Relaxed crystal structures

Zn2InSbO6 (R3), relaxed in HSE06:
{"group": "R3", "cell": {"a": 5.276, "c": 14.087}, "sites": [["Zn", "3a", 0, 0, 0], ["Zn", "3a", 0, 0, 0.4949], ["In", "3a", 0, 0, 0.2177], ["Sb", "3a", 0, 0, 0.711], ["O", "9b", 0, 0.7081, 0.6201], ["O", "9b", 0.0281, 0.3374, 0.7808]]}
